Relaxed crystal structures

Cu4Sn7S16 (R3m), relaxed in HSE06:
{"group": "R3m", "cell": {"a": 7.388, "c": 36.756}, "sites": [["Cu", "3a", 0, 0, 0], ["Cu", "3a", 0, 0, 0.1021], ["Cu", "3a", 0, 0, 0.2886], ["Cu", "3a", 0, 0, 0.5781], ["Sn", "3a", 0, 0, 0.7924], ["Sn", "9b", 0.1631, 0.8369, 0.3728], ["Sn", "9b", 0.166, 0.834, 0.8734], ["S", "3a", 0, 0, 0.1658], ["S", "3a", 0, 0, 0.4134], ["S", "3a", 0, 0, 0.6691], ["S", "3a", 0, 0, 0.9127], ["S", "9b", 0.1579, 0.8421, 0.2456], ["S", "9b", 0.1591, 0.8409, 0.7483], ["S", "9b", 0.1727, 0.8273, 0.4989], ["S", "9b", 0.1745, 0.8255, 0.0002]]}
